Relaxed surfaces of In2MgCdI6 (P21/m)

Miller indices refer to the conventional cell with roughly a = 10.1 Å, b = 4.3 Å, c = 16.3 Å, beta = 90.2°. A slab's termination, or an adsorbate's site, needn't be the most stable one. Unless it was free, the lattice is the bulk crystal's, which may come from another functional.

A (001) slab (2 Cd, 12 I, 4 In and 2 Mg atoms), relaxed in r2SCAN+rVV10 with the first 6 atoms held:
20
Lattice="4.3152 0 0 0 10.2228 0 0 0 29.4266" pbc="T T F"
I 3.236 10.018 12.319
In 3.236 5.292 13.416
I 1.079 2.834 14.061
I 1.079 7.992 15.172
In 3.236 0.214 15.899
I 3.236 4.815 16.944
I 3.236 7.34 7.204
In 1.079 5.09 8.048
I 1.079 0.289 8.886
Mg 3.236 8.663 9.7
I 3.236 3.416 10.548
I 1.079 6.906 10.746
Mg 1.079 1.652 11.468
Cd 1.079 6.732 17.8
I 1.079 1.697 18.576
I 3.236 8.547 18.78
Cd 3.236 3.5 19.691
I 1.079 5.405 20.508
In 1.079 10.064 21.282
I 3.236 2.077 22.208

A (10-2) slab (4 Cd, 24 I, 8 In and 4 Mg atoms), relaxed in r2SCAN+rVV10:
40
Lattice="4.3152 0 0 0 25.9734 0 0 0 25.4653" pbc="T T F"
I 3.236 2.189 7.331
I 1.079 12.648 7.273
In 1.079 21.593 7.515
I 3.236 9.083 7.981
I 3.236 19.149 8.138
Cd 1.079 0.526 8.287
I 3.236 24.323 8.274
In 1.079 15.667 8.548
I 1.079 5.568 8.593
Mg 3.236 11.75 9.03
Mg 1.079 8.101 9.804
I 3.236 14.297 10.504
In 3.236 4.235 10.588
I 1.079 21.788 10.74
I 1.079 10.882 10.909
Cd 3.236 19.713 10.978
I 1.079 0.974 11.088
I 1.079 17.679 11.505
I 3.236 7.434 11.687
In 3.236 24.672 11.996
In 1.079 13.228 13.469
I 1.079 4.492 13.778
I 3.236 20.22 13.96
I 3.236 10.953 14.377
Cd 1.079 18.186 14.487
I 3.236 1.045 14.556
I 3.236 16.111 14.725
In 1.079 7.691 14.878
I 1.079 23.602 14.962
Mg 3.236 3.825 15.661
Mg 1.079 0.176 16.435
I 3.236 6.359 16.873
In 3.236 22.233 16.917
Cd 3.236 11.401 17.179
I 1.079 13.577 17.191
I 1.079 18.75 17.327
I 1.079 2.843 17.484
In 3.236 16.307 17.95
I 1.079 9.737 18.134
I 3.236 25.252 18.192

A (001) slab (2 Cd, 12 I, 4 In and 2 Mg atoms), relaxed in r2SCAN+rVV10 with the first 9 atoms held:
20
Lattice="4.3152 0 0 0 10.2228 0 0 0 29.4925" pbc="T T F"
In 1.079 10.009 11.755
I 3.236 2.231 12.483
I 3.236 7.388 13.593
In 1.079 4.931 14.239
I 1.079 0.205 15.336
Mg 3.236 8.554 16.179
I 3.236 3.384 16.895
I 1.079 6.839 17.163
Mg 1.079 1.669 17.879
I 3.236 5.064 7.113
Cd 1.079 6.758 8.304
I 1.079 1.752 8.748
I 3.236 8.655 8.813
Cd 3.236 3.388 9.774
I 1.079 5.339 10.797
I 3.236 9.995 18.725
In 3.236 5.3 19.774
I 1.079 2.834 20.466
I 1.079 7.562 21.648
In 3.236 9.798 22.049

A (10-3) slab (6 Cd, 36 I, 12 In and 6 Mg atoms), relaxed in r2SCAN+rVV10:
60
Lattice="4.3152 0 0 0 34.5674 0 0 0 33.9247" pbc="T T F"
In 1.079 2.411 7.309
I 3.236 0.095 7.49
Cd 3.236 0.195 10.45
I 1.079 2.294 10.468
I 1.079 19.428 10.533
I 1.079 12.23 10.604
I 3.236 15.831 10.575
I 1.079 32.659 10.582
Mg 3.236 18.266 12.124
Mg 1.079 14.569 12.174
In 1.079 28.189 12.215
In 1.079 22.196 12.297
I 3.236 25.69 12.437
In 3.236 10.665 12.453
I 3.236 0.271 13.442
I 3.236 30.667 13.601
Cd 1.079 32.769 13.595
I 1.079 17.053 13.813
I 3.236 13.567 13.924
I 3.236 20.514 13.988
I 1.079 3.378 15.153
I 3.236 6.937 15.288
Cd 3.236 25.758 15.341
I 1.079 10.411 15.405
I 1.079 23.677 15.539
I 1.079 27.825 15.455
I 1.079 32.886 16.518
In 3.236 1.65 16.831
Mg 1.079 5.661 16.845
In 1.079 18.945 16.79
Mg 3.236 9.25 17.08
In 1.079 13.261 17.094
In 3.236 30.533 17.135
I 3.236 16.592 17.406
I 3.236 25.801 18.386
I 3.236 4.499 18.519
I 3.236 21.653 18.47
I 1.079 7.973 18.637
Cd 1.079 23.72 18.584
I 3.236 11.533 18.772
I 1.079 28.964 19.937
I 1.079 1.344 20
I 3.236 32.425 20.111
Cd 3.236 16.709 20.329
I 1.079 18.811 20.324
I 1.079 14.639 20.483
In 1.079 4.246 21.472
I 1.079 23.788 21.488
In 3.236 27.282 21.627
In 3.236 21.289 21.71
Mg 3.236 0.341 21.75
Mg 1.079 31.213 21.801
I 3.236 2.681 23.321
I 3.236 16.819 23.343
I 1.079 33.647 23.35
I 3.236 30.05 23.391
I 3.236 12.617 23.456
Cd 1.079 14.716 23.475
I 1.079 14.816 26.435
In 3.236 12.5 26.616

A (103) slab (6 Cd, 36 I, 12 In and 6 Mg atoms), relaxed in r2SCAN+rVV10:
60
Lattice="4.3152 0 0 0 34.7608 0 0 0 33.7436" pbc="T T F"
In 1.079 31.542 7.562
I 3.236 33.858 7.743
I 1.079 14.234 10.297
I 3.236 17.953 10.271
I 1.079 21.706 10.372
Mg 3.236 33.783 10.62
I 1.079 1.069 10.715
I 1.079 31.76 10.696
Cd 3.236 15.488 11.912
Cd 1.079 19.271 11.91
In 1.079 5.599 12.238
In 1.079 11.513 12.177
In 3.236 23.217 12.305
I 3.236 8.071 12.501
I 3.236 33.814 13.528
Mg 1.079 1.058 13.645
I 1.079 16.739 13.648
I 3.236 3.072 13.65
I 3.236 20.28 13.748
I 3.236 13.187 13.86
I 3.236 26.973 15.142
I 1.079 30.663 15.142
I 1.079 23.423 15.185
Mg 3.236 7.994 15.34
I 1.079 6.007 15.452
I 1.079 10.025 15.466
I 1.079 0.903 16.502
In 1.079 14.862 16.576
In 1.079 20.524 16.843
Cd 1.079 28.271 16.774
In 3.236 32.34 16.901
Cd 3.236 24.593 16.97
In 3.236 3.241 17.168
I 3.236 17.2 17.241
I 3.236 8.077 18.278
I 3.236 12.095 18.292
Mg 1.079 10.109 18.404
I 3.236 22.201 18.602
I 1.079 25.89 18.602
I 3.236 29.441 18.559
I 1.079 4.916 19.883
I 1.079 32.584 19.996
I 3.236 1.364 20.095
I 1.079 15.031 20.093
Mg 3.236 17.045 20.099
I 1.079 19.05 20.216
I 1.079 10.031 21.243
In 1.079 29.646 21.438
In 3.236 12.504 21.505
In 3.236 6.59 21.566
Cd 1.079 2.615 21.831
Cd 3.236 33.592 21.834
I 3.236 17.034 23.028
I 3.236 21.103 23.048
Mg 1.079 19.08 23.123
I 3.236 3.869 23.447
I 3.236 31.158 23.371
I 1.079 0.15 23.473
I 1.079 19.005 26.001
In 3.236 21.322 26.181

A (10-1) slab (4 Cd, 24 I, 8 In and 4 Mg atoms), relaxed in r2SCAN+rVV10:
40
Lattice="4.3152 0 0 0 19.0613 0 0 0 35.1417" pbc="T T F"
In 1.079 4.704 7.508
I 3.236 2.761 8.787
I 1.079 15.407 10.246
I 1.079 6.161 10.302
In 1.079 18.67 10.433
Cd 3.236 4.352 11.357
I 3.236 12.308 12.075
Mg 3.236 15.177 12.214
I 1.079 2.55 12.409
I 3.236 18.065 12.713
I 1.079 9.227 13.839
I 3.236 5.745 13.952
Mg 1.079 12.02 14.11
I 1.079 14.977 14.269
Cd 1.079 3.99 15.152
In 1.079 18.156 15.932
I 3.236 2.141 16.017
I 3.236 11.994 16.124
In 3.236 8.637 16.203
I 1.079 5.551 17.579
I 3.236 16.299 17.562
In 1.079 13.213 18.938
I 1.079 9.857 19.017
I 1.079 0.648 19.125
In 3.236 3.695 19.21
Cd 3.236 17.861 19.99
I 3.236 6.873 20.873
Mg 3.236 9.831 21.031
I 1.079 16.106 21.189
I 3.236 12.624 21.302
I 1.079 3.785 22.429
I 3.236 0.239 22.732
Mg 1.079 6.674 22.928
I 1.079 9.543 23.066
Cd 1.079 17.499 23.785
In 3.236 3.181 24.709
I 3.236 15.69 24.839
I 3.236 6.443 24.895
I 1.079 0.029 26.355
In 3.236 17.147 27.634

A (101) slab (4 Cd, 24 I, 8 In and 4 Mg atoms), relaxed in r2SCAN+rVV10:
40
Lattice="4.3152 0 0 0 19.1782 0 0 0 34.9149" pbc="T T F"
In 1.079 18.463 7.57
I 3.236 1.231 8.854
I 1.079 7.717 10.04
In 1.079 4.454 10.354
I 1.079 17.112 10.391
Mg 3.236 18.895 11.35
I 3.236 10.957 11.865
Cd 3.236 8.02 12.08
I 1.079 1.474 12.363
I 3.236 5.045 12.621
I 1.079 14.13 13.746
I 3.236 17.612 13.914
Cd 1.079 11.273 13.97
I 1.079 8.229 14.192
Mg 1.079 0.161 15.043
I 3.236 1.925 15.906
In 1.079 5.07 15.858
I 3.236 11.268 16.061
In 3.236 14.671 16.149
I 1.079 17.788 17.407
I 3.236 6.898 17.508
In 1.079 10.015 18.766
I 1.079 13.418 18.854
I 1.079 3.583 19.009
In 3.236 0.437 19.057
Mg 3.236 5.347 19.872
I 3.236 16.456 20.723
Cd 3.236 13.413 20.945
I 1.079 7.074 21.001
I 3.236 10.556 21.169
I 1.079 0.463 22.294
I 3.236 4.033 22.552
Cd 1.079 16.665 22.835
I 1.079 13.729 23.05
Mg 1.079 5.79 23.564
I 3.236 7.574 24.524
In 3.236 1.054 24.561
I 3.236 16.969 24.875
I 1.079 4.277 26.061
In 3.236 6.222 27.345

A (102) slab (4 Cd, 24 I, 8 In and 4 Mg atoms), relaxed in r2SCAN+rVV10 with the first 18 atoms held:
40
Lattice="4.3152 0 0 0 26.1449 0 0 0 25.3077" pbc="T T F"
I 3.236 22.671 10.458
In 3.236 6.98 10.614
I 1.079 15.365 10.668
I 1.079 10.176 10.789
I 1.079 0.119 11.028
Mg 3.236 17.321 10.955
I 1.079 19.315 11.449
I 3.236 3.625 11.742
In 3.236 12.506 11.8
In 1.079 23.709 13.508
I 1.079 6.445 13.565
I 3.236 16.9 13.858
I 3.236 9.952 14.28
Mg 1.079 18.895 14.353
I 3.236 26.04 14.519
I 3.236 20.851 14.639
In 1.079 3.091 14.693
I 1.079 13.544 14.849
I 3.236 9.04 7.185
I 1.079 24.473 7.251
In 1.079 15.6 7.432
I 3.236 1.97 7.935
Mg 1.079 10.656 8.078
I 3.236 12.788 8.137
I 3.236 17.955 8.19
In 1.079 21.438 8.449
I 1.079 5.634 8.592
Cd 3.236 25.408 9.096
Cd 1.079 3.017 9.781
Cd 3.236 7.054 15.527
Cd 1.079 10.808 16.212
I 3.236 4.437 16.715
In 3.236 14.778 16.859
I 1.079 18.26 17.118
I 1.079 23.427 17.171
Mg 3.236 25.56 17.229
I 1.079 8.101 17.373
In 3.236 20.616 17.875
I 1.079 1.031 18.123
I 3.236 11.743 18.057

A (011) slab (6 Cd, 36 I, 12 In and 6 Mg atoms), relaxed in r2SCAN+rVV10 with the first 20 atoms held:
60
Lattice="10.2228 0 0 -0.1093 16.7234 0 0 0 26.2503" pbc="T T F"
In 0.214 5.373 11.359
In 4.822 13.749 11.363
I 4.815 6.383 11.629
I 0.096 14.809 11.646
I 8.496 8.233 12.123
I 6.73 16.575 12.117
Mg 1.669 0.543 12.302
Cd 3.368 8.968 12.319
I 2.834 3.041 12.969
I 2.122 11.496 12.994
I 7.992 4.114 13.256
I 7.279 12.569 13.281
Cd 6.745 6.642 13.931
Mg 8.445 15.067 13.948
I 1.617 7.377 14.127
I 3.274 15.759 14.133
I 10.018 0.801 14.604
I 5.298 9.227 14.622
In 5.292 1.861 14.887
In 9.9 10.237 14.891
In 0.1 7.048 7.298
I 4.74 7.785 7.345
In 4.945 15.373 7.331
I 0.181 16.143 7.446
I 8.456 9.517 7.912
I 6.843 1.122 8.027
I 2.705 3.9 8.226
I 2.253 12.37 8.192
Cd 3.488 9.96 8.483
Mg 1.55 1.509 8.616
I 8.097 5.37 8.903
I 7.183 13.778 8.947
Cd 6.744 7.828 9.64
Mg 8.444 16.222 9.68
I 1.529 8.444 10.008
I 3.472 0.1 10.067
In 5.265 3.075 10.406
In 9.899 11.387 10.389
I 9.916 1.963 10.621
I 5.393 10.386 10.596
I 0.197 13.647 15.629
I 4.721 5.224 15.654
In 4.848 12.535 15.844
In 0.214 4.223 15.861
I 8.584 7.166 16.242
I 6.642 15.51 16.183
Cd 3.369 7.782 16.61
Mg 1.56 16.111 16.57
I 2.931 1.832 17.303
I 2.016 10.24 17.347
Mg 8.563 14.101 17.634
Cd 6.626 5.65 17.767
I 7.408 11.71 18.024
I 7.86 3.24 18.058
I 3.271 14.488 18.223
I 1.657 6.093 18.339
I 9.823 16.19 18.804
In 5.168 0.237 18.919
I 5.373 7.825 18.906
In 10.013 8.562 18.953

A (010) slab (6 Cd, 36 I, 12 In and 6 Mg atoms), relaxed in r2SCAN+rVV10 with the first 20 atoms held:
60
Lattice="10.2228 0 0 -0.1093 16.1571 0 0 0 25.1681" pbc="T T F"
I 10.018 1.693 11.505
In 5.292 2.79 11.505
In 0.214 5.274 11.505
I 4.815 6.318 11.505
I 8.496 8.233 11.505
Cd 3.368 8.994 11.505
I 2.122 11.611 11.505
I 7.279 12.721 11.505
Mg 8.445 15.307 11.505
I 3.274 16.023 11.505
I 6.839 0.134 13.663
Mg 1.669 0.85 13.663
I 2.834 3.436 13.663
I 7.992 4.546 13.663
Cd 6.745 7.163 13.663
I 1.617 7.924 13.663
I 5.298 9.839 13.663
In 9.9 10.883 13.663
In 4.822 13.367 13.663
I 0.096 14.464 13.663
I 2.125 11.151 6.69
I 7.27 13.18 6.733
I 4.733 6.555 6.922
I 9.936 1.475 7.033
I 8.493 8.265 7.072
In 0.061 5.635 7.224
I 3.309 15.958 7.212
In 5.102 2.471 7.259
Cd 3.452 8.928 7.529
Mg 8.53 15.34 7.69
In 9.828 10.703 8.962
In 4.788 13.46 8.986
Mg 1.653 0.818 9.24
I 2.792 3.427 9.209
I 7.96 4.596 9.175
Cd 6.733 7.217 9.204
I 1.544 7.838 9.421
I 5.402 9.902 9.415
I 6.765 0.2 9.477
I 0.197 14.367 9.471
I 9.916 1.79 15.697
I 8.57 8.319 15.747
I 3.349 15.957 15.691
I 4.712 6.255 15.753
Mg 8.461 15.339 15.928
Cd 3.38 8.94 15.964
I 2.153 11.562 15.993
I 7.321 12.73 15.96
In 5.325 2.697 16.183
In 0.285 5.454 16.207
Mg 1.584 0.817 17.478
Cd 6.662 7.229 17.639
In 10.052 10.522 17.944
In 5.011 13.686 17.909
I 6.805 0.199 17.956
I 1.62 7.892 18.096
I 0.177 14.682 18.135
I 5.38 9.602 18.246
I 2.843 2.977 18.435
I 7.988 5.007 18.478
